Relaxed crystal structures

Mg2Tl (P-62m), relaxed in r2SCAN:
{"group": "P-62m", "cell": {"a": 8.118, "c": 3.632}, "sites": [["Mg", "3f", 0.3761, 0, 0], ["Mg", "3g", 0.7172, 0, 0.5], ["Tl", "1a", 0, 0, 0], ["Tl", "2d", "1/3", "2/3", 0.5]]}

YMgIn (P-62m), relaxed in r2SCAN:
{"group": "P-62m", "cell": {"a": 7.523, "c": 4.667}, "sites": [["Y", "3f", 0.434, 0, 0], ["Mg", "3g", 0.7586, 0, 0.5], ["In", "1a", 0, 0, 0], ["In", "2d", "1/3", "2/3", 0.5]]}

Mg2Ga (P-62m), relaxed in r2SCAN:
{"group": "P-62m", "cell": {"a": 7.707, "c": 3.451}, "sites": [["Mg", "3f", 0.3822, 0, 0], ["Mg", "3g", 0.723, 0, 0.5], ["Ga", "1a", 0, 0, 0], ["Ga", "2d", "1/3", "2/3", 0.5]]}

Mg2Hg (P-62m), relaxed in r2SCAN:
{"group": "P-62m", "cell": {"a": 7.953, "c": 3.458}, "sites": [["Mg", "3f", 0.381, 0, 0], ["Mg", "3g", 0.7176, 0, 0.5], ["Hg", "1a", 0, 0, 0], ["Hg", "2d", "1/3", "2/3", 0.5]]}

Mg6HgCd2 (P-62m), relaxed in r2SCAN:
{"group": "P-62m", "cell": {"a": 8.173, "c": 3.321}, "sites": [["Mg", "3f", 0.3717, 0, 0], ["Mg", "3g", 0.7138, 0, 0.5], ["Hg", "1a", 0, 0, 0], ["Cd", "2d", "1/3", "2/3", 0.5]]}

Mg6Cd2Ga (P-62m), relaxed in r2SCAN:
{"group": "P-62m", "cell": {"a": 8.089, "c": 3.317}, "sites": [["Mg", "3f", 0.3721, 0, 0], ["Mg", "3g", 0.7218, 0, 0.5], ["Ga", "1a", 0, 0, 0], ["Cd", "2d", "1/3", "2/3", 0.5]]}

Mg6PdCd2 (P-62m), relaxed in r2SCAN:
{"group": "P-62m", "cell": {"a": 8.074, "c": 3.238}, "sites": [["Mg", "3f", 0.3694, 0, 0], ["Mg", "3g", 0.7343, 0, 0.5], ["Pd", "1a", 0, 0, 0], ["Cd", "2d", "1/3", "2/3", 0.5]]}

Mg6RhCd2 (P-62m), relaxed in PBEsol:
{"group": "P-62m", "cell": {"a": 8.035, "c": 3.185}, "sites": [["Mg", "3f", 0.3626, 0, 0], ["Mg", "3g", 0.7366, 0, 0.5], ["Rh", "1a", 0, 0, 0], ["Cd", "2d", "1/3", "2/3", 0.5]]}

Mg6PtCd2 (P-62m), relaxed in r2SCAN:
{"group": "P-62m", "cell": {"a": 8.01, "c": 3.295}, "sites": [["Mg", "3f", 0.3671, 0, 0], ["Mg", "3g", 0.7383, 0, 0.5], ["Pt", "1a", 0, 0, 0], ["Cd", "2d", "1/3", "2/3", 0.5]]}
